Relaxed point defects in Zr3N2 (R-3c)

Each is one defect in a periodic cell, named by the atoms that it adds and removes. Nearby atoms may have rearranged, and its site needn't be the most stable one. Unless it was free, the lattice is the bulk crystal's, which may come from another functional.

Cu in place of one Zr atom (CuN24Zr35), relaxed in r2SCAN:
60
Lattice="2.8232 8.1498 -5.2374 8.4696 1.63 5.2374 8.4696 -1.63 -5.2374" pbc="T T T"
N 11.227 6.493 -7.989
Zr 10.31 1.635 -6.55
Zr 7.556 3.23 -6.549
Zr 10.417 4.976 -6.538
Zr 7.469 6.522 -6.546
Cu 13.549 6.53 -6.548
N 8.488 4.891 -5.319
N 14.11 4.983 -5.338
N 8.474 1.622 -5.155
N 5.635 6.512 -5.156
N 16.892 6.516 -5.167
N 11.219 6.541 -5.102
Zr 12.222 1.62 -3.953
Zr 17.807 8.185 -3.954
Zr 9.451 -0.032 -3.924
Zr 6.559 1.589 -3.927
Zr 3.732 3.305 -3.922
Zr 9.382 3.286 -3.922
Zr 15.051 3.284 -3.915
Zr 6.619 4.885 -3.931
Zr 12.276 4.919 -3.935
Zr 3.722 6.501 -3.935
Zr 9.336 6.48 -3.901
Zr 15.027 6.474 -3.919
Zr 6.559 8.2 -3.94
Zr 12.192 8.166 -3.919
N 5.646 3.262 -2.694
N 11.287 3.265 -2.705
N 16.944 3.266 -2.696
N 8.424 8.159 -2.692
N 14.105 8.156 -2.698
N 11.289 -0.084 -2.525
N 5.664 -0.003 -2.534
N 2.847 4.946 -2.517
N 8.455 4.883 -2.529
N 14.116 4.881 -2.54
Zr 7.598 -0.091 -1.317
Zr 13.159 -0.021 -1.312
Zr 4.729 1.665 -1.305
Zr 10.397 1.652 -1.324
Zr 16.024 1.669 -1.313
Zr 7.491 3.255 -1.301
Zr 13.124 3.261 -1.314
Zr 10.371 4.847 -1.309
Zr 4.755 4.866 -1.295
Zr 7.51 6.548 -1.309
Zr 13.183 6.562 -1.312
Zr 10.282 8.146 -1.307
N 2.821 1.645 -0.081
N 8.494 1.569 -0.101
N 14.105 1.636 -0.088
N 11.282 6.521 -0.076
N 5.645 3.258 0.077
N 11.288 3.254 0.078
Zr 6.632 1.638 1.308
Zr 12.266 1.633 1.313
Zr 9.385 3.215 1.307
Zr 9.45 6.516 1.31
N 8.462 1.621 2.697
Zr 10.36 1.585 3.933

Cu in place of one N atom (CuN23Zr36), relaxed in r2SCAN:
60
Lattice="2.8232 8.1498 -5.2374 8.4696 1.63 5.2374 8.4696 -1.63 -5.2374" pbc="T T T"
Cu 11.287 6.522 -8.18
Zr 10.323 1.622 -6.566
Zr 7.48 6.505 -6.553
Zr 7.56 3.219 -6.54
Zr 10.38 4.819 -6.444
Zr 13.228 6.574 -6.442
N 8.468 4.909 -5.315
N 14.119 4.866 -5.314
N 8.446 1.647 -5.161
N 5.7 6.53 -5.165
N 11.293 6.525 -5.171
N 16.935 6.478 -5.156
Zr 9.604 0.218 -3.992
Zr 3.877 6.253 -3.995
Zr 17.592 8.198 -3.993
Zr 6.581 1.573 -3.898
Zr 12.25 1.652 -3.917
Zr 3.773 3.252 -3.926
Zr 9.415 3.32 -3.93
Zr 15.04 3.309 -3.922
Zr 6.661 4.864 -3.935
Zr 12.289 4.908 -3.919
Zr 9.402 6.478 -3.915
Zr 15.009 6.49 -3.931
Zr 6.574 8.193 -3.901
Zr 12.19 8.188 -3.908
N 5.678 3.23 -2.706
N 11.303 3.289 -2.698
N 16.946 3.269 -2.699
N 14.087 8.149 -2.686
N 8.468 8.156 -2.692
N 5.602 0.015 -2.516
N 11.324 0.036 -2.529
N 2.846 4.846 -2.534
N 8.475 4.883 -2.534
N 14.132 4.894 -2.536
Zr 1.902 -0.048 -1.302
Zr 13.192 -0.024 -1.323
Zr 4.725 1.686 -1.301
Zr 10.366 1.695 -1.317
Zr 16.022 1.674 -1.301
Zr 7.488 3.268 -1.299
Zr 13.131 3.262 -1.311
Zr 4.762 4.855 -1.323
Zr 10.379 4.859 -1.308
Zr 13.212 6.535 -1.325
Zr 7.552 6.558 -1.308
Zr 10.298 8.156 -1.3
Zr 7.459 0.026 -1.193
N 2.88 1.629 -0.082
N 8.487 1.646 -0.064
N 14.089 1.674 -0.083
N 11.273 6.484 -0.087
N 5.658 3.277 0.081
N 11.278 3.261 0.071
Zr 6.635 1.633 1.322
Zr 12.219 1.638 1.322
Zr 9.375 3.216 1.321
Zr 9.466 6.528 1.334
N 8.461 1.635 2.723

Pb in place of one Zr atom (N24PbZr35), relaxed in r2SCAN:
60
Lattice="2.8232 8.1498 -5.2374 8.4696 1.63 5.2374 8.4696 -1.63 -5.2374" pbc="T T T"
N 11.09 6.49 -8.027
Zr 10.315 1.64 -6.546
Zr 7.56 3.23 -6.534
Zr 10.407 4.952 -6.517
Zr 7.455 6.521 -6.541
Pb 13.372 6.535 -6.548
N 8.475 4.9 -5.311
N 14.277 4.685 -5.169
N 16.919 6.494 -5.153
N 8.465 1.627 -5.144
N 5.637 6.531 -5.143
N 11.108 6.53 -5.059
Zr 12.209 1.688 -4.008
Zr 12.201 8.147 -3.956
Zr 17.783 8.183 -3.968
Zr 9.47 0.003 -3.933
Zr 6.557 1.587 -3.922
Zr 3.747 3.32 -3.924
Zr 9.367 3.304 -3.925
Zr 6.614 4.887 -3.924
Zr 12.304 4.915 -3.918
Zr 15.039 6.435 -3.91
Zr 3.727 6.524 -3.897
Zr 9.312 6.494 -3.888
Zr 6.561 8.239 -3.942
Zr 15.05 3.211 -3.843
N 11.453 0.22 -2.688
N 5.649 3.26 -2.699
N 11.294 3.299 -2.709
N 16.976 3.255 -2.675
N 14.114 8.148 -2.708
N 8.448 8.184 -2.701
N 5.649 -0.016 -2.537
N 2.839 4.922 -2.523
N 8.459 4.874 -2.519
N 14.117 4.899 -2.484
Zr 7.582 -0.081 -1.329
Zr 13.221 -0.012 -1.32
Zr 4.729 1.655 -1.322
Zr 10.396 1.69 -1.345
Zr 16.033 1.666 -1.3
Zr 7.502 3.223 -1.316
Zr 13.132 3.294 -1.298
Zr 4.761 4.842 -1.291
Zr 10.367 4.864 -1.294
Zr 7.564 6.555 -1.303
Zr 13.185 6.575 -1.301
Zr 10.306 8.151 -1.308
N 2.819 1.635 -0.132
N 8.492 1.587 -0.103
N 14.108 1.659 -0.089
N 11.296 6.545 -0.068
N 5.684 3.243 0.061
N 11.297 3.263 0.077
Zr 6.657 1.623 1.298
Zr 12.26 1.639 1.308
Zr 9.401 3.203 1.299
Zr 9.467 6.502 1.32
N 8.48 1.61 2.689
Zr 10.363 1.585 3.927

Pb in place of one N atom (N23PbZr36), relaxed in r2SCAN:
60
Lattice="2.8232 8.1498 -5.2374 8.4696 1.63 5.2374 8.4696 -1.63 -5.2374" pbc="T T T"
Pb 11.269 6.532 -8.254
Zr 10.334 1.618 -6.596
Zr 7.566 3.219 -6.548
Zr 7.47 6.484 -6.55
Zr 10.379 4.743 -6.377
Zr 13.277 6.6 -6.378
N 8.457 4.906 -5.314
N 14.128 4.851 -5.316
N 8.436 1.684 -5.172
N 16.893 6.444 -5.168
N 5.74 6.504 -5.176
N 11.286 6.528 -5.165
Zr 9.697 0.372 -4.042
Zr 3.973 6.106 -4.04
Zr 17.393 8.185 -4.043
Zr 6.57 1.559 -3.89
Zr 12.284 1.68 -3.929
Zr 9.422 3.344 -3.919
Zr 15.044 3.31 -3.921
Zr 6.685 4.826 -3.935
Zr 12.279 4.911 -3.923
Zr 9.41 6.486 -3.903
Zr 14.969 6.478 -3.922
Zr 6.587 8.197 -3.9
Zr 12.169 8.184 -3.893
N 5.686 3.209 -2.715
N 11.309 3.298 -2.696
N 16.945 3.267 -2.704
N 14.062 8.148 -2.681
N 8.463 8.16 -2.693
N 5.555 0.019 -2.506
N 11.339 0.06 -2.534
N 2.859 4.82 -2.538
N 8.477 4.884 -2.531
N 14.129 4.88 -2.539
Zr 13.179 -0.015 -1.351
Zr 13.211 6.512 -1.351
Zr 4.724 1.691 -1.301
Zr 10.353 1.711 -1.315
Zr 16.021 1.679 -1.296
Zr 7.494 3.264 -1.3
Zr 13.125 3.266 -1.319
Zr 4.782 4.847 -1.329
Zr 10.372 4.858 -1.308
Zr 7.542 6.552 -1.317
Zr 10.287 8.155 -1.295
Zr 7.388 0.065 -1.116
N 2.91 1.633 -0.095
N 14.057 1.689 -0.093
N 11.265 6.459 -0.097
N 8.482 1.66 -0.049
N 5.673 3.289 0.071
N 11.257 3.253 0.059
Zr 6.631 1.645 1.343
Zr 12.163 1.644 1.324
Zr 9.363 3.213 1.332
Zr 12.241 4.836 1.302
Zr 9.467 6.514 1.339
N 8.453 1.633 2.748
Zr 10.36 1.577 3.942

Ir in place of one Zr atom (IrN24Zr35), relaxed in r2SCAN:
60
Lattice="2.8232 8.1498 -5.2374 8.4696 1.63 5.2374 8.4696 -1.63 -5.2374" pbc="T T T"
N 11.158 6.465 -8.003
Zr 7.561 3.234 -6.553
Ir 13.539 6.518 -6.565
Zr 10.315 1.633 -6.544
Zr 10.436 4.976 -6.538
Zr 7.473 6.52 -6.545
N 8.49 4.89 -5.317
N 14.102 4.894 -5.311
N 8.48 1.618 -5.153
N 16.909 6.502 -5.164
N 5.641 6.515 -5.149
N 11.155 6.573 -5.085
Zr 12.284 4.936 -3.952
Zr 17.793 8.192 -3.963
Zr 9.458 -0.052 -3.905
Zr 6.563 1.584 -3.926
Zr 12.218 1.602 -3.945
Zr 3.733 3.309 -3.921
Zr 9.385 3.291 -3.927
Zr 15.05 3.301 -3.922
Zr 6.622 4.869 -3.938
Zr 3.728 6.505 -3.922
Zr 9.322 6.476 -3.893
Zr 15.014 6.489 -3.95
Zr 6.544 8.182 -3.907
Zr 12.196 8.162 -3.931
N 5.651 3.255 -2.697
N 11.292 3.262 -2.704
N 16.95 3.267 -2.694
N 8.441 8.174 -2.693
N 14.11 8.154 -2.706
N 11.279 0.015 -2.553
N 5.663 -0.004 -2.535
N 2.84 4.945 -2.523
N 8.463 4.875 -2.527
N 14.121 4.889 -2.538
Zr 7.611 -0.089 -1.316
Zr 1.897 -0.048 -1.3
Zr 13.163 -0.036 -1.302
Zr 10.397 1.648 -1.304
Zr 4.732 1.662 -1.302
Zr 16.027 1.675 -1.314
Zr 7.495 3.251 -1.306
Zr 13.128 3.263 -1.314
Zr 10.374 4.843 -1.307
Zr 4.754 4.872 -1.312
Zr 7.518 6.56 -1.318
Zr 13.19 6.563 -1.317
Zr 10.299 8.148 -1.307
N 2.825 1.632 -0.084
N 8.486 1.571 -0.092
N 14.112 1.644 -0.093
N 11.283 6.521 -0.077
N 5.645 3.267 0.073
N 11.297 3.262 0.081
Zr 6.625 1.646 1.31
Zr 12.269 1.647 1.321
Zr 9.384 3.214 1.31
Zr 9.446 6.513 1.313
N 8.464 1.623 2.698

Ir in place of one N atom (IrN23Zr36), relaxed in r2SCAN:
60
Lattice="2.8232 8.1498 -5.2374 8.4696 1.63 5.2374 8.4696 -1.63 -5.2374" pbc="T T T"
Ir 11.284 6.529 -8.365
Zr 10.33 1.614 -6.587
Zr 7.571 3.233 -6.553
Zr 10.416 4.844 -6.474
Zr 7.467 6.503 -6.533
Zr 13.179 6.592 -6.47
N 8.475 4.913 -5.318
N 14.113 4.867 -5.319
N 8.437 1.683 -5.173
N 5.722 6.524 -5.16
N 16.904 6.454 -5.164
N 11.288 6.522 -5.125
Zr 9.653 0.319 -4.002
Zr 3.925 6.163 -4.001
Zr 17.477 8.188 -3.999
Zr 6.571 1.562 -3.893
Zr 12.283 1.671 -3.917
Zr 9.416 3.347 -3.933
Zr 15.044 3.303 -3.917
Zr 6.67 4.849 -3.927
Zr 12.288 4.904 -3.918
Zr 9.4 6.481 -3.908
Zr 14.978 6.475 -3.935
Zr 6.573 8.203 -3.894
Zr 12.179 8.187 -3.898
N 5.678 3.219 -2.708
N 11.301 3.288 -2.691
N 16.945 3.263 -2.701
N 8.462 8.156 -2.691
N 14.076 8.152 -2.674
N 5.565 0.015 -2.507
N 11.335 0.064 -2.524
N 2.859 4.82 -2.528
N 8.469 4.882 -2.528
N 14.132 4.886 -2.536
Zr 1.882 -0.058 -1.278
Zr 13.187 -0.016 -1.339
Zr 4.728 1.68 -1.296
Zr 10.367 1.702 -1.295
Zr 16.022 1.677 -1.287
Zr 7.494 3.245 -1.3
Zr 13.129 3.268 -1.313
Zr 4.767 4.84 -1.303
Zr 10.368 4.854 -1.303
Zr 13.202 6.524 -1.34
Zr 7.531 6.557 -1.315
Zr 10.285 8.156 -1.278
Zr 7.458 -0.022 -1.215
N 2.893 1.637 -0.086
N 8.479 1.635 -0.057
N 14.068 1.68 -0.085
N 11.263 6.462 -0.089
N 5.673 3.269 0.078
N 11.267 3.257 0.073
Zr 6.641 1.623 1.324
Zr 12.178 1.647 1.331
Zr 9.365 3.212 1.332
Zr 12.241 4.848 1.308
Zr 9.463 6.515 1.336
N 8.453 1.629 2.745

Sc in place of one Zr atom (N24ScZr35), relaxed in r2SCAN:
60
Lattice="2.8232 8.1498 -5.2374 8.4696 1.63 5.2374 8.4696 -1.63 -5.2374" pbc="T T T"
N 11.309 6.506 -7.94
Zr 10.306 1.631 -6.548
Zr 7.552 3.223 -6.547
Zr 10.382 4.942 -6.543
Zr 7.48 6.52 -6.546
Sc 13.127 6.519 -6.547
N 8.473 4.891 -5.319
N 14.113 4.904 -5.32
N 8.472 1.63 -5.156
N 5.643 6.519 -5.158
N 11.309 6.534 -5.154
N 16.927 6.519 -5.159
Zr 9.46 -0.002 -3.922
Zr 6.567 1.59 -3.927
Zr 12.216 1.595 -3.931
Zr 3.741 3.297 -3.927
Zr 9.39 3.302 -3.929
Zr 15.04 3.294 -3.926
Zr 6.631 4.897 -3.925
Zr 12.285 4.892 -3.935
Zr 3.735 6.479 -3.938
Zr 9.383 6.482 -3.925
Zr 15.037 6.473 -3.926
Zr 6.568 8.197 -3.93
Zr 12.205 8.189 -3.918
Zr 17.853 8.188 -3.932
N 5.645 3.261 -2.698
N 11.292 3.265 -2.701
N 16.941 3.262 -2.697
N 8.458 8.153 -2.697
N 14.113 8.151 -2.697
N 5.65 -0.002 -2.538
N 11.288 -0.014 -2.537
N 2.833 4.902 -2.531
N 8.467 4.889 -2.537
N 14.115 4.887 -2.537
Zr 7.559 -0.053 -1.313
Zr 13.185 -0.033 -1.31
Zr 4.729 1.664 -1.309
Zr 10.382 1.675 -1.32
Zr 16.021 1.669 -1.309
Zr 7.486 3.255 -1.308
Zr 13.129 3.262 -1.309
Zr 4.736 4.844 -1.299
Zr 10.373 4.854 -1.31
Zr 7.54 6.554 -1.308
Zr 13.194 6.561 -1.309
Zr 10.295 8.15 -1.309
N 2.821 1.634 -0.082
N 8.48 1.616 -0.088
N 14.114 1.631 -0.082
N 11.29 6.519 -0.081
N 5.647 3.255 0.08
N 11.29 3.258 0.08
Zr 6.635 1.631 1.307
Zr 12.278 1.623 1.307
Zr 9.387 3.222 1.309
Zr 9.457 6.52 1.311
N 8.467 1.63 2.7
Zr 10.371 1.59 3.929

Sc in place of one N atom (N23ScZr36), relaxed in r2SCAN:
60
Lattice="2.8232 8.1498 -5.2374 8.4696 1.63 5.2374 8.4696 -1.63 -5.2374" pbc="T T T"
Sc 11.286 6.526 -8.987
Zr 7.577 3.234 -6.553
Zr 10.333 1.613 -6.546
Zr 10.407 4.864 -6.525
Zr 7.468 6.505 -6.528
Zr 13.17 6.573 -6.518
N 8.482 4.918 -5.322
N 14.111 4.871 -5.318
N 8.442 1.721 -5.174
N 16.879 6.435 -5.17
N 5.742 6.502 -5.164
N 11.292 6.53 -5.216
Zr 9.647 0.376 -3.931
Zr 6.581 1.546 -3.89
Zr 12.276 1.67 -3.891
Zr 3.785 3.228 -3.904
Zr 15.047 3.308 -3.902
Zr 9.435 3.356 -3.93
Zr 6.682 4.841 -3.916
Zr 12.291 4.909 -3.921
Zr 3.978 6.138 -3.937
Zr 9.398 6.49 -3.909
Zr 14.969 6.482 -3.932
Zr 6.547 8.205 -3.884
Zr 12.183 8.194 -3.893
Zr 17.437 8.155 -3.935
N 5.691 3.212 -2.682
N 11.316 3.303 -2.675
N 16.951 3.265 -2.693
N 8.467 8.159 -2.689
N 14.061 8.159 -2.661
N 5.553 0.041 -2.479
N 11.372 0.065 -2.489
N 2.847 4.789 -2.496
N 8.484 4.888 -2.528
N 14.129 4.894 -2.531
Zr 7.488 -0.015 -1.263
Zr 13.192 -0.016 -1.301
Zr 4.74 1.685 -1.267
Zr 10.376 1.702 -1.279
Zr 7.505 3.258 -1.286
Zr 13.132 3.276 -1.298
Zr 4.768 4.841 -1.288
Zr 10.381 4.853 -1.3
Zr 13.201 6.53 -1.319
Zr 7.536 6.557 -1.313
Zr 1.867 -0.044 -1.218
Zr 16.026 1.663 -1.227
Zr 10.303 8.16 -1.23
N 2.9 1.649 -0.071
N 8.486 1.633 -0.055
N 14.06 1.681 -0.077
N 11.277 6.454 -0.082
N 5.683 3.269 0.1
N 11.274 3.266 0.091
Zr 6.642 1.619 1.335
Zr 9.366 3.215 1.349
Zr 9.485 6.533 1.342
Zr 12.189 1.642 1.36
N 8.454 1.63 2.749

Hf in place of one Zr atom (HfN24Zr35), relaxed in r2SCAN:
60
Lattice="2.8232 8.1498 -5.2374 8.4696 1.63 5.2374 8.4696 -1.63 -5.2374" pbc="T T T"
Zr 9.393 6.559 -9.164
N 11.31 6.523 -7.925
Zr 10.303 1.629 -6.546
Zr 7.549 3.22 -6.546
Zr 10.374 4.93 -6.548
Zr 7.481 6.519 -6.547
Hf 13.125 6.519 -6.547
N 8.472 4.892 -5.32
N 14.101 4.91 -5.331
N 8.47 1.628 -5.157
N 5.646 6.517 -5.156
N 11.31 6.517 -5.168
N 16.938 6.518 -5.157
Zr 9.458 0 -3.928
Zr 6.568 1.59 -3.927
Zr 12.212 1.587 -3.923
Zr 3.743 3.299 -3.929
Zr 9.392 3.299 -3.93
Zr 15.034 3.303 -3.934
Zr 6.638 4.888 -3.931
Zr 12.28 4.89 -3.929
Zr 3.746 6.479 -3.923
Zr 9.393 6.481 -3.93
Zr 15.033 6.484 -3.932
Zr 6.564 8.186 -3.924
Zr 12.216 8.191 -3.933
N 5.647 3.262 -2.7
N 11.291 3.26 -2.698
N 16.936 3.263 -2.701
N 8.468 8.151 -2.699
N 14.115 8.153 -2.7
N 5.649 -0.002 -2.536
N 11.278 -0.02 -2.525
N 2.824 4.887 -2.538
N 8.471 4.889 -2.54
N 14.117 4.889 -2.543
Zr 1.903 -0.04 -1.307
Zr 7.551 -0.039 -1.308
Zr 13.191 -0.043 -1.305
Zr 4.727 1.67 -1.31
Zr 10.372 1.668 -1.308
Zr 16.018 1.67 -1.311
Zr 7.48 3.262 -1.309
Zr 13.126 3.258 -1.31
Zr 4.725 4.851 -1.31
Zr 10.373 4.85 -1.309
Zr 7.545 6.562 -1.313
Zr 13.196 6.559 -1.311
Zr 10.302 8.15 -1.309
N 2.825 1.63 -0.076
N 8.47 1.633 -0.081
N 14.117 1.631 -0.079
N 11.293 6.522 -0.081
N 5.643 3.259 0.081
N 11.292 3.259 0.081
Zr 6.634 1.63 1.31
Zr 12.285 1.633 1.311
Zr 9.388 3.221 1.31
Zr 9.458 6.522 1.309
N 8.47 1.628 2.699

Hf in place of one N atom (HfN23Zr36), relaxed in r2SCAN:
60
Lattice="2.8232 8.1498 -5.2374 8.4696 1.63 5.2374 8.4696 -1.63 -5.2374" pbc="T T T"
Hf 11.286 6.529 -9.003
Zr 10.336 1.611 -6.556
Zr 7.582 3.242 -6.559
Zr 10.412 4.871 -6.541
Zr 7.459 6.514 -6.515
Zr 13.162 6.577 -6.534
N 8.486 4.923 -5.326
N 14.109 4.871 -5.323
N 8.443 1.737 -5.18
N 16.868 6.426 -5.176
N 5.745 6.494 -5.161
N 11.29 6.532 -5.215
Zr 9.669 0.431 -3.918
Zr 6.581 1.536 -3.888
Zr 12.294 1.675 -3.891
Zr 3.788 3.212 -3.905
Zr 15.052 3.308 -3.902
Zr 9.442 3.371 -3.933
Zr 6.692 4.829 -3.917
Zr 12.291 4.91 -3.927
Zr 4.006 6.092 -3.925
Zr 9.398 6.496 -3.912
Zr 14.955 6.478 -3.938
Zr 17.381 8.149 -3.926
Zr 6.541 8.209 -3.882
Zr 12.179 8.195 -3.892
N 5.695 3.205 -2.683
N 11.32 3.305 -2.672
N 16.952 3.268 -2.697
N 8.463 8.157 -2.693
N 14.059 8.159 -2.659
N 5.539 0.037 -2.475
N 11.374 0.081 -2.482
N 2.857 4.78 -2.491
N 8.485 4.888 -2.529
N 14.131 4.896 -2.534
Zr 7.49 -0.023 -1.279
Zr 13.194 -0.014 -1.311
Zr 4.742 1.681 -1.262
Zr 10.384 1.708 -1.263
Zr 7.511 3.247 -1.29
Zr 13.136 3.282 -1.298
Zr 4.77 4.829 -1.274
Zr 10.38 4.853 -1.299
Zr 13.199 6.53 -1.329
Zr 7.528 6.554 -1.319
Zr 1.857 -0.042 -1.208
Zr 16.026 1.664 -1.222
Zr 10.302 8.161 -1.221
N 8.485 1.629 -0.053
N 2.901 1.656 -0.068
N 14.054 1.681 -0.079
N 11.279 6.449 -0.082
N 5.693 3.263 0.101
N 11.274 3.269 0.094
Zr 6.644 1.619 1.339
Zr 9.489 6.532 1.342
Zr 12.173 1.646 1.364
Zr 9.365 3.214 1.353
N 8.451 1.628 2.753

La in place of one Zr atom (LaN24Zr35), relaxed in r2SCAN:
60
Lattice="2.8232 8.1498 -5.2374 8.4696 1.63 5.2374 8.4696 -1.63 -5.2374" pbc="T T T"
N 11.198 6.519 -7.993
Zr 10.308 1.636 -6.554
Zr 7.553 3.218 -6.536
Zr 10.35 4.927 -6.537
Zr 7.464 6.521 -6.545
La 13.214 6.52 -6.548
N 8.455 4.888 -5.307
N 8.458 1.641 -5.154
N 14.221 4.767 -5.224
N 5.635 6.522 -5.159
N 16.924 6.527 -5.16
N 11.202 6.519 -5.099
Zr 9.449 0.015 -3.968
Zr 12.216 1.634 -3.977
Zr 3.715 6.494 -3.957
Zr 6.583 8.217 -3.981
Zr 6.551 1.597 -3.928
Zr 15.046 3.247 -3.879
Zr 9.373 3.302 -3.922
Zr 6.615 4.906 -3.912
Zr 12.276 4.888 -3.887
Zr 9.354 6.48 -3.911
Zr 15.058 6.452 -3.874
Zr 12.19 8.176 -3.899
Zr 17.823 8.191 -3.945
N 5.637 3.263 -2.701
N 11.296 3.271 -2.701
N 16.954 3.253 -2.686
N 8.455 8.145 -2.696
N 14.109 8.148 -2.696
N 11.39 0.124 -2.632
N 5.632 -0.001 -2.549
N 2.833 4.909 -2.529
N 8.458 4.878 -2.524
N 14.118 4.881 -2.501
Zr 7.524 -0.047 -1.318
Zr 13.258 0.006 -1.332
Zr 4.722 1.664 -1.324
Zr 10.385 1.706 -1.337
Zr 16.032 1.665 -1.304
Zr 7.488 3.227 -1.314
Zr 13.132 3.285 -1.297
Zr 4.742 4.818 -1.292
Zr 10.371 4.86 -1.303
Zr 7.609 6.521 -1.29
Zr 13.192 6.561 -1.299
Zr 10.308 8.149 -1.31
N 2.82 1.643 -0.116
N 8.482 1.604 -0.095
N 14.107 1.644 -0.09
N 11.294 6.523 -0.075
N 5.672 3.245 0.069
N 11.286 3.259 0.079
Zr 6.643 1.621 1.303
Zr 12.261 1.616 1.294
Zr 9.388 3.215 1.304
Zr 12.205 4.932 1.308
Zr 9.46 6.515 1.314
N 8.475 1.627 2.694
Zr 10.37 1.594 3.921

La in place of one N atom (LaN23Zr36), relaxed in r2SCAN:
60
Lattice="2.8232 8.1498 -5.2374 8.4696 1.63 5.2374 8.4696 -1.63 -5.2374" pbc="T T T"
La 11.307 6.497 -8.225
Zr 10.323 1.614 -6.585
Zr 7.561 3.215 -6.548
Zr 7.479 6.48 -6.545
Zr 10.385 4.744 -6.376
Zr 13.293 6.629 -6.373
N 8.444 4.905 -5.306
N 14.135 4.853 -5.303
N 8.443 1.688 -5.179
N 5.744 6.5 -5.186
N 11.286 6.536 -5.202
N 16.909 6.459 -5.174
Zr 3.931 6.165 -4.065
Zr 9.635 0.298 -4.034
Zr 17.515 8.198 -4.03
Zr 6.584 1.56 -3.891
Zr 12.247 1.652 -3.918
Zr 3.77 3.24 -3.925
Zr 9.415 3.34 -3.93
Zr 15.044 3.301 -3.916
Zr 6.674 4.84 -3.924
Zr 12.285 4.911 -3.92
Zr 9.403 6.488 -3.907
Zr 14.993 6.477 -3.929
Zr 6.558 8.191 -3.891
Zr 12.184 8.198 -3.901
N 5.673 3.233 -2.701
N 11.305 3.279 -2.693
N 16.943 3.263 -2.699
N 8.47 8.156 -2.696
N 14.089 8.163 -2.689
N 5.565 0.032 -2.505
N 11.34 0.057 -2.52
N 2.855 4.832 -2.529
N 8.477 4.891 -2.53
N 14.131 4.875 -2.538
Zr 13.206 6.526 -1.359
Zr 1.884 -0.05 -1.287
Zr 13.21 -0.018 -1.343
Zr 4.73 1.707 -1.3
Zr 10.355 1.706 -1.298
Zr 16.032 1.662 -1.286
Zr 7.493 3.28 -1.289
Zr 13.128 3.269 -1.318
Zr 10.375 4.844 -1.318
Zr 4.776 4.866 -1.314
Zr 7.553 6.559 -1.31
Zr 10.305 8.161 -1.295
Zr 7.383 0.069 -1.128
N 2.906 1.628 -0.101
N 14.071 1.694 -0.101
N 11.258 6.446 -0.115
N 8.49 1.669 -0.044
N 5.655 3.288 0.083
N 11.28 3.26 0.075
Zr 6.633 1.638 1.329
Zr 12.213 1.637 1.322
Zr 9.377 3.228 1.331
Zr 9.475 6.54 1.344
N 8.465 1.638 2.733

Cr in place of one Zr atom (CrN24Zr35, net moment 1.3 μB), relaxed in r2SCAN:
60
Lattice="2.8232 8.1498 -5.2374 8.4696 1.63 5.2374 8.4696 -1.63 -5.2374" pbc="T T T"
N 11.352 6.49 -7.924
Zr 10.313 1.632 -6.546
Zr 7.561 3.229 -6.549
Zr 10.416 4.95 -6.545
Zr 7.49 6.522 -6.545
Cr 13.064 6.524 -6.547
N 14.093 4.967 -5.358
N 8.495 4.896 -5.321
N 8.486 1.625 -5.153
N 5.649 6.518 -5.154
N 16.917 6.515 -5.161
N 11.349 6.554 -5.166
Zr 9.47 -0.011 -3.912
Zr 6.575 1.587 -3.924
Zr 12.225 1.6 -3.932
Zr 3.747 3.301 -3.923
Zr 9.399 3.301 -3.927
Zr 15.049 3.303 -3.929
Zr 6.638 4.887 -3.932
Zr 12.294 4.905 -3.942
Zr 3.746 6.481 -3.929
Zr 9.381 6.486 -3.921
Zr 15.023 6.488 -3.949
Zr 6.554 8.189 -3.906
Zr 12.215 8.193 -3.923
Zr 17.852 8.187 -3.931
N 5.657 3.26 -2.696
N 11.3 3.263 -2.7
N 16.945 3.268 -2.697
N 8.447 8.161 -2.692
N 14.117 8.155 -2.698
N 11.271 -0.068 -2.498
N 5.672 -0.002 -2.531
N 2.84 4.912 -2.529
N 8.472 4.897 -2.538
N 14.124 4.89 -2.548
Zr 7.593 -0.055 -1.307
Zr 1.906 -0.04 -1.302
Zr 13.145 -0.041 -1.296
Zr 4.74 1.668 -1.301
Zr 10.39 1.654 -1.309
Zr 16.025 1.672 -1.309
Zr 7.492 3.269 -1.304
Zr 13.133 3.255 -1.311
Zr 4.745 4.87 -1.306
Zr 10.38 4.85 -1.311
Zr 7.5 6.567 -1.32
Zr 13.198 6.562 -1.314
Zr 10.289 8.15 -1.307
N 2.829 1.635 -0.07
N 8.486 1.612 -0.085
N 14.119 1.627 -0.079
N 11.291 6.519 -0.081
N 5.648 3.265 0.081
N 11.299 3.261 0.081
Zr 6.637 1.637 1.311
Zr 12.286 1.635 1.316
Zr 9.395 3.224 1.312
Zr 9.459 6.522 1.312
N 8.469 1.631 2.704
